Relaxed structures: amorphous Ga23La22Te55 oxide

A learned potential made each cell by melting and quenching, and DFT then relaxed it at 0 K.

A cell of the glass, with its volume free (Ga8La8O64Te20), relaxed in r2SCAN+rVV10:
100
Lattice="11.6123 0 0 0 11.6123 0 0 0 11.6123" pbc="T T T"
O 1.835 1.095 0.051
O 7.631 6.91 0.053
Te 10.02 7.253 0.13
O 10.864 2.634 0.564
O 3.209 8.231 0.698
O 5.84 8.716 1.074
Te 0.205 11.144 1.118
O 1.826 10.254 1.222
O 2.913 5.664 1.287
O 8.278 2.674 1.38
O 10.478 5.853 1.355
O 5.89 11.5 1.617
O 5.335 6.243 1.732
Te 6.927 7.299 1.735
O 11.072 9.678 2.089
Te 6.649 3.521 2.228
O 7.619 5.148 2.247
O 8.108 9.914 2.163
La 4.064 9.956 2.179
La 0.772 7.354 2.455
La 9.871 4.075 2.758
Ga 3.963 5.786 3.013
Te 7.141 11.341 3.109
Ga 9.632 9.543 3.269
O 4.842 4.257 3.571
O 7.457 3.044 3.823
O 2.28 6.022 3.836
O 10.31 7.899 3.753
O 2.302 8.885 3.767
O 4.348 1.297 3.929
O 11.173 2.451 3.905
O 2.092 3.131 3.907
O 5.9 10.178 3.918
O 11.387 5.579 4.029
O 4.481 7.342 4.125
Te 1.082 1.382 4.205
O 9.003 10.875 4.346
Ga 3.882 3.099 4.628
Ga 1.269 4.692 4.735
O 9.066 4.953 4.98
Ga 10.073 6.618 5.12
Te 3.017 7.9 5.229
Te 6.819 7.956 5.242
O 11.304 0.235 5.358
O 6.486 6.032 5.419
Te 9.536 0.998 5.547
O 6.584 0.546 5.697
Te 4.683 0.565 5.675
O 8.566 7.733 5.808
O 1.938 1.363 5.885
Te 7.487 4.422 5.877
O 3.072 4.582 6.015
O 4.057 9.325 5.963
O 4.561 2.387 6.26
O 0.611 3.917 6.3
O 10.723 6.568 6.873
O 9.011 11.447 6.923
O 10.263 2.145 7.015
O 6.4 8.465 7.062
Te 11.335 8.5 7.353
Ga 7.217 0.14 7.481
Te 2.202 3.742 7.503
O 4.114 7.042 7.458
O 8.174 4.999 7.554
La 0.58 0.69 7.741
Te 4.997 5.422 7.786
O 5.458 10.992 7.82
O 7.097 1.994 7.906
Te 4.764 9.217 8.028
La 10.451 4.275 8.058
O 0.61 10.101 8.18
O 9.743 8.913 8.265
O 1.224 5.086 8.388
O 3.733 4.386 8.753
O 0.638 7.724 8.811
La 7.84 7.458 9.053
O 7.784 11.008 9.106
O 2.526 0.082 9.168
O 5.984 5.98 9.243
O 0.228 2.335 9.535
Te 6.874 2.849 9.537
O 5.894 8.862 9.547
Te 9.586 10.721 9.68
Ga 0.902 6.232 9.909
O 8.751 2.978 9.962
O 9.757 6.486 10.056
O 2.631 6.828 10.201
La 1.875 9.303 10.312
O 11.501 4.765 10.525
Te 3.397 0.899 10.596
O 8.821 9.297 10.646
O 6.422 1.459 10.669
O 11.507 10.418 11.022
Te 0.737 3.177 11.13
La 6.665 10.563 11.227
O 4.057 10.867 11.21
O 9.136 0.221 11.322
Ga 9.161 2.035 11.518
O 0.362 7.434 11.463
Te 3.931 6.637 11.603

A cell of the glass, with its volume free (Ga8La8O64Te20), relaxed in r2SCAN+rVV10:
100
Lattice="11.6032 0 0 0 11.6032 0 0 0 11.6032" pbc="T T T"
La 10.543 10.588 0.07
Te 8.773 2.353 0.18
Te 1.751 7.938 0.224
O 1.459 4.807 0.346
O 7.072 7.096 0.284
O 9.639 8.274 0.464
O 4.288 0.522 0.644
La 6.304 10.944 0.614
O 10.946 2.674 0.742
O 5.302 3.291 1.139
O 0.994 9.352 1.318
O 8.927 0.486 1.422
O 9.149 5.743 1.525
O 2.939 7.043 1.477
O 5.172 8.625 1.606
O 0.196 0.174 1.727
Te 8.419 7.487 1.695
O 0.408 6.623 1.844
O 1.994 2.328 1.954
Te 1.615 5.224 2.188
Te 0.168 2.044 2.362
O 6.643 1.233 2.637
O 7.399 10.206 2.572
La 4.37 1.927 2.745
O 0.057 4.222 2.777
Ga 4.008 7.854 2.916
Te 1.739 10.407 2.883
Te 8.32 0.655 3.225
O 7.223 5.925 3.412
O 4.312 6.033 3.404
O 8.971 2.481 3.456
O 2.65 8.883 3.595
O 9.797 7.449 3.685
O 4.769 11.042 3.726
La 9.402 4.814 3.801
Ga 6.162 9.84 3.876
O 0.319 10.049 4.052
O 5.509 8.106 4.229
O 5.52 3.694 4.389
O 2.594 0.764 4.477
Te 11.46 7.47 4.544
Te 5.79 6.093 4.551
Ga 3.937 11.318 5.356
O 10.955 5.877 5.472
O 6.947 10.433 5.459
O 11.582 0.684 5.621
Ga 1.581 1.771 5.645
Te 6.69 2.862 5.594
O 7.895 4.303 5.75
O 0.184 3.083 5.832
Ga 11.338 10.454 5.924
O 10.945 8.578 5.988
O 2.945 3.223 6.11
O 4.826 1.206 6.227
O 9.485 10.846 6.323
Te 8.23 9.465 6.43
Te 10.307 2.043 6.541
O 2.129 6.464 6.644
O 3.787 10.093 6.623
O 5.866 3.427 7.236
O 2.222 1.167 7.361
Te 3.884 2.306 7.464
La 0.431 4.921 7.472
O 9.925 3.683 7.578
Te 3.63 6.036 7.645
O 0.533 10.351 7.641
O 7.366 7.055 8.13
O 7.419 9.957 8.08
O 11.106 1.417 8.153
La 7.928 4.67 8.485
Ga 1.188 0.165 8.571
O 2.649 4.655 8.562
Te 0.197 8.33 8.578
O 9.864 8.622 8.572
La 4.398 9.742 8.683
O 3.625 7.424 8.864
Te 7.631 0.179 9.282
O 0.133 6.55 9.373
O 5.798 11.564 9.467
Te 8.262 7.893 9.567
O 2.872 11.34 9.597
O 0.504 3.756 9.729
Ga 11.064 2.237 9.921
O 9.088 6.226 9.877
O 0.41 9.248 10.22
O 0.596 0.684 10.276
O 9.446 3.505 10.318
Ga 2.263 4.028 10.418
O 6.673 4.38 10.371
O 5.821 9.044 10.608
O 8.204 10.572 10.603
O 9.735 1.094 10.686
O 2.82 2.239 10.653
O 3.972 4.716 10.813
O 7.241 1.483 10.883
Te 5.228 3.294 10.88
O 3.269 8.898 11.242
Te 2.517 0.521 11.33
La 10.74 5.42 11.332
Te 5.158 7.599 11.591

A cell of the glass, with its volume free (Ga8La8O62Te19), relaxed in r2SCAN+rVV10:
97
Lattice="11.4851 0 0 0 11.4851 0 0 0 11.4851" pbc="T T T"
O 9.073 9.105 0.028
O 6.782 0.226 0.118
O 11.222 5.155 0.22
Ga 7.505 8.23 0.176
O 8.181 6.475 0.326
O 0.152 9.532 0.322
O 2.9 1.462 0.351
Te 2.104 11.221 0.401
Ga 6.646 1.881 0.843
O 4.727 5.167 1.112
O 9.691 11.48 1.154
Te 3.688 6.77 1.511
O 0.733 3.187 1.644
O 2.075 5.836 1.573
Te 9.877 2.044 1.703
O 3.934 10.903 1.92
O 5.243 2.37 1.976
Te 3.404 3.01 2.046
O 7.084 8.075 1.994
O 1.147 11.363 2.003
O 7.97 2.142 2.073
O 9.716 4.124 2.091
Ga 8.852 6.943 2.14
O 10.717 6.888 2.095
Te 11.481 4.951 2.151
O 2.516 8.429 2.485
La 0.14 9.162 2.837
La 6.289 4.74 2.95
O 2.677 1.809 3.338
O 4.564 6.634 3.263
O 9.195 8.69 3.274
Te 7.502 9.523 3.294
Te 3.861 9.7 3.317
O 8.172 5.937 3.487
O 3.866 3.893 3.696
Ga 1.399 0.519 3.823
O 11.135 11.409 3.963
O 2.277 10.333 4.25
Te 7.015 1.289 4.522
O 6.557 3.099 4.612
O 6.759 8.516 4.685
O 8.915 1.637 4.815
O 8.172 10.667 4.99
O 4.681 10.804 5.048
Ga 2.87 2.905 5.066
Te 10.054 3.599 5.149
Te 1.088 5.96 5.125
O 11.444 8.532 5.167
Ga 9.847 11.463 5.219
O 10.62 5.493 5.305
O 6.043 5.673 5.268
Te 4.677 6.953 5.333
O 1.331 4.037 5.353
O 3.188 5.827 5.539
O 2.037 1.167 5.584
La 8.393 6.775 5.677
O 8.553 4.254 6.004
Ga 3.075 11.122 6.001
O 6.706 1.175 6.382
O 10.626 2.473 6.634
O 3.978 3.115 6.585
O 2.448 9.476 6.807
La 6.324 10.232 6.767
O 10.608 10.849 6.783
O 0.98 6.398 6.913
La 6.44 3.616 7.026
O 9.435 8.334 7.031
Te 11.149 8.995 6.958
O 6.813 7.944 7.254
O 4.761 6.347 7.4
O 3.84 0.137 7.669
Ga 3.726 1.9 8.006
La 2.7 5.18 7.991
Te 9.919 2.05 8.387
O 7.398 5.588 8.366
O 4.702 9.093 8.439
O 8.301 2.927 8.534
Te 6.077 6.947 8.654
Te 2.86 9.368 8.658
O 5.316 2.29 9.045
O 2.378 7.594 9.036
O 7.018 10.838 8.971
O 2.633 2.92 9.054
O 10.855 3.486 9.104
O 4.897 4.962 9.401
O 10.617 6.468 9.55
O 1.693 5.232 10.089
La 8.97 4.803 10.299
Te 5.749 10.801 10.297
Te 4.837 3.474 10.489
Te 0.596 6.646 10.663
La 1.015 2.911 10.781
O 0.62 0.507 10.865
O 6.042 9.046 10.952
Te 10.233 10.548 11.083
O 6.667 3.382 11.152
O 9.818 2.516 11.376

A cell of the glass, with its volume free (Ga9La7O64Te20), relaxed in r2SCAN+rVV10:
100
Lattice="11.6795 0 0 0 11.6795 0 0 0 11.6795" pbc="T T T"
Ga 4.752 10.112 0.199
Ga 0.388 6.403 0.343
O 1.095 3.654 0.407
O 1.695 0.549 0.701
Te 6.327 2.418 0.75
Ga 5.037 5.802 0.852
O 8.717 0.114 0.991
O 6.728 6.828 1.022
Te 1.555 10.391 0.986
O 8.153 2.668 1.12
O 6.072 4.239 1.158
O 1.908 7.114 1.215
Te 2.652 3.076 1.347
Te 7.956 10.054 1.448
O 6.14 10.502 1.43
O 10.673 2.417 1.497
O 3.426 4.863 1.46
O 3.374 10.107 1.482
O 11.043 5.586 1.607
Te 8.258 5.865 1.653
Te 9.336 1.459 2.344
Ga 11.526 3.909 2.273
O 9.076 7.565 2.294
O 4.42 6.937 2.387
O 10.8 0.015 2.726
Te 2.631 6.346 2.775
O 1.587 3.682 2.884
Te 10.911 7.885 2.994
O 7.794 5.55 3.427
O 1.492 10.726 3.36
O 2.217 8.087 3.638
O 10.782 3.865 4.008
Te 3.117 9.745 4.125
Te 5.857 7.41 4.185
O 10.466 9.203 4.239
O 11.134 6.637 4.351
Te 11.646 11.419 4.407
O 1.023 1.354 4.64
O 7.698 0.482 4.778
O 5.144 1.717 4.934
O 10.167 1.277 5.004
O 4.99 5.916 4.959
O 4.69 8.597 5.04
Te 5.829 11.674 5.048
Ga 11.51 2.723 5.25
O 8.026 3.186 5.167
La 9.358 5.185 5.357
O 2.085 9.464 5.7
O 7.083 7.421 5.772
O 3.73 11.317 5.803
Te 8.644 1.72 6.107
La 3.154 1.874 6.215
Te 5.962 4.947 6.535
La 0.227 8.141 6.501
O 9.565 7.464 6.569
Te 8.266 8.783 6.559
O 1.074 3.147 6.661
O 10.175 3.178 6.694
O 4.413 3.918 6.776
O 6.255 11.488 6.9
Te 1.96 5.241 6.974
O 0.028 5.651 6.992
O 10.705 10.092 7.232
Ga 2.786 10.372 7.212
O 1.655 0.214 7.649
O 2.24 6.997 7.635
O 10.737 0.975 7.935
O 6.793 3.417 8.006
O 5.517 6.021 8.001
Ga 11.474 2.69 8.109
O 8.838 5.256 8.063
O 1.449 9.447 8.245
O 7.725 8.66 8.316
O 4.355 1.326 8.449
O 4.174 10.229 8.47
Te 0.026 11.085 8.467
O 2.414 4.469 8.64
Ga 10.584 5.756 8.559
Te 5.512 11.543 8.848
O 11.101 7.494 8.907
Te 8.163 3.844 9.24
O 11.074 4.171 9.339
O 1.059 2.304 9.466
La 4.748 4.008 9.498
La 2.691 7.86 9.884
La 6.617 7.346 10.037
La 2.568 0.78 10.189
Ga 1.157 4.047 10.193
O 7.115 5.004 10.223
Te 10.067 8.427 10.249
O 1.215 5.921 10.491
O 9.063 6.9 10.516
O 6.448 2.438 10.577
O 4.578 6.008 10.76
O 4.83 8.655 10.82
O 2.04 10.004 10.849
O 4.757 11.61 10.768
O 3.4 2.933 11.102
O 8.076 9.351 11.43
O 11.305 8.105 11.639

A cell of the glass, with its volume free (Ga8La8O62Te19), relaxed in r2SCAN+rVV10:
97
Lattice="11.5173 0 0 0 11.5173 0 0 0 11.5173" pbc="T T T"
O 5.617 10.292 0.014
Te 11.467 6.051 0.428
Te 10.181 1.279 0.593
Te 7.963 10.382 0.65
O 0.52 1.008 0.656
O 9.884 10.859 0.695
O 11.439 4.209 0.833
O 4.776 7.156 0.875
O 7.488 0.61 0.954
La 1.802 2.88 1.486
Te 8.063 4.381 1.541
O 6.265 5.038 1.504
O 8.775 6.07 1.542
O 3.328 10.166 1.451
Te 4.911 11.136 1.633
O 4.528 2.683 1.907
La 6.722 7.64 2.214
O 2.037 7.955 2.216
Ga 4.761 4.432 2.503
O 3.023 5.006 2.592
O 5.958 9.841 2.556
La 1.29 10.311 2.615
O 2.553 0.933 3.004
O 10.84 0.253 3.24
Ga 2.931 6.757 3.217
O 8.756 8.673 3.44
O 0.754 2.993 3.672
O 4.788 6.788 3.879
Te 10.216 7.659 3.933
O 11.453 9.07 4.135
O 5.531 4.145 4.178
O 7.389 6.318 4.155
Te 3.501 1.846 4.332
Te 10.946 4.133 4.368
O 4.942 0.597 4.498
O 9.758 2.546 4.536
O 2.455 10.024 4.823
Te 7.001 0.183 4.86
O 1.98 6.759 4.852
Te 10.667 0.842 4.956
Te 5.899 5.784 5.124
O 6.516 10.043 5.487
O 9.103 11.478 5.539
O 2.624 1.105 5.817
O 10.317 7.461 5.846
O 9.457 4.822 5.893
O 0.399 4.313 5.969
Te 2.508 5.264 6.063
La 1.029 8.464 6.319
Te 3.363 10.638 6.333
O 6.91 1.135 6.499
Te 7.825 8.545 6.532
Te 8.293 3.596 6.707
O 6.114 7.683 6.692
O 3.366 8.748 6.955
O 4.037 5.955 7.097
O 9.557 2.379 7.328
O 1.693 10.734 7.301
O 2.586 3.517 7.44
O 1.485 6.184 7.375
Te 0.958 2.58 7.848
O 7.949 9.973 7.764
Te 5.282 1.942 7.938
Ga 4.618 7.773 7.9
La 10.591 5.898 8.029
O 8.363 7.587 8.188
O 8.414 4.721 8.282
La 8.558 0.551 8.536
O 6.946 2.649 8.631
O 0.073 8.141 8.552
O 5.704 0.386 8.894
O 5.602 9.121 8.94
O 0.451 3.99 8.95
Ga 1.621 11.179 9.147
O 1.763 1.502 9.189
O 4.357 2.759 9.348
O 11.328 10.741 9.341
La 3.001 4.967 9.402
Ga 7.397 8.721 9.414
O 4.077 7.112 9.613
Ga 7.3 4.263 9.691
O 3.014 10.223 9.85
Ga 4.819 10.57 9.857
O 5.724 5.071 9.977
Te 10.798 9.037 10.005
O 9.791 1.412 10.306
O 8.048 10.339 10.263
O 10.468 6.245 10.381
Ga 5.583 6.72 10.791
O 7.149 7.671 10.929
O 1.642 6.094 11.074
O 8.192 3.88 11.249
O 0.564 8.907 11.341
O 3.991 0.941 11.393
Te 4.867 2.585 11.42
O 3.372 3.749 11.402
La 2.882 8.247 11.511

A cell of the glass, with its volume free (Ga8La8O64Te20), relaxed in r2SCAN+rVV10:
100
Lattice="11.6195 0 0 0 11.6195 0 0 0 11.6195" pbc="T T T"
O 8.05 3.055 0.028
La 10.424 11.017 0.004
Te 7.088 1.437 0.405
O 0.16 4.62 0.502
O 5.58 10.829 0.482
O 1.113 0.068 0.634
O 10.587 8.121 0.568
O 8.437 9.737 0.802
Te 8.762 7.891 0.856
Te 1.632 1.834 1.116
O 5.308 6.822 1.108
O 8.624 0.767 1.29
La 9.981 3.208 1.443
Te 5.828 9.302 1.499
O 3.951 9.254 1.818
O 6.183 2.157 1.911
La 0.483 6.709 1.938
O 3.431 3.707 2.004
O 2.953 1.015 2.233
Ga 4.419 2.194 2.35
O 0.222 2.012 2.351
O 9.888 5.511 2.412
O 10.779 10.41 2.469
O 1.466 8.885 2.721
O 2.718 6.484 2.757
O 8.592 7.92 2.756
Ga 3.285 8.15 3.188
O 6.221 10.163 3.211
Te 0.879 10.62 3.172
Ga 2.819 4.704 3.413
O 8.993 2.991 3.531
La 8.728 10.309 3.716
O 0.965 4.916 3.829
Te 5.761 5.774 3.904
O 5.158 7.585 4.03
Te 9.383 6.182 4.089
O 10.887 7.341 4.125
O 4.607 1.821 4.199
O 7.528 0.792 4.261
O 2.177 2.91 4.507
O 4.219 4.954 4.666
O 3.563 9.347 4.659
Ga 5.499 9.468 4.849
O 10.026 0.593 4.867
Te 0.222 3.583 4.965
O 0.506 10.186 4.999
Ga 5.908 0.935 5.142
Te 8.774 2.004 5.078
Te 2.806 1.227 5.157
O 10.301 4.917 5.247
O 7.233 8.954 5.421
O 6.682 5.471 5.478
Ga 11.349 8.233 5.71
O 1.582 7.966 5.76
O 9.83 9.325 5.82
O 5.302 11.014 5.918
O 1.215 1.28 6.417
Te 2.471 9.52 6.358
O 6.6 1.933 6.537
O 3.66 1.98 6.644
O 0.845 4.039 6.695
La 10.844 11.348 7.008
Te 8.097 9.03 7.135
La 5.563 3.957 7.165
O 10.868 7.138 7.231
O 8.307 10.903 7.192
Te 2.979 6.059 7.432
O 3.62 8.385 7.379
Ga 2.005 2.68 7.525
O 0.787 9.521 7.757
O 3.163 4.17 7.983
Te 10.062 5.634 7.993
O 10.471 1.705 8.097
O 6.419 9.339 8.127
O 4.705 6.184 8.155
La 6.206 0.215 8.287
O 7.312 4.346 8.649
Ga 4.76 8.912 8.8
O 1.887 6.521 8.877
O 5.13 2.28 9.032
O 8.827 6.601 8.97
O 4.285 10.703 9.117
O 2.192 2.031 9.265
Te 0.124 8.692 9.393
O 10.337 9.98 9.368
Te 9.485 2.327 9.557
O 11.074 5.374 9.642
O 8.279 0.894 9.697
Te 3.724 2.811 10.14
O 6.424 6.868 10.17
Te 7.453 5.22 10.296
O 4.355 8.363 10.517
O 1.11 9.755 10.542
Te 1.163 5.203 10.555
O 5.756 4.578 10.945
O 10.618 1.754 10.971
Te 4.688 6.428 11.038
La 3.261 10.615 11.204
O 3.857 1.385 11.351
O 1.414 6.832 11.386
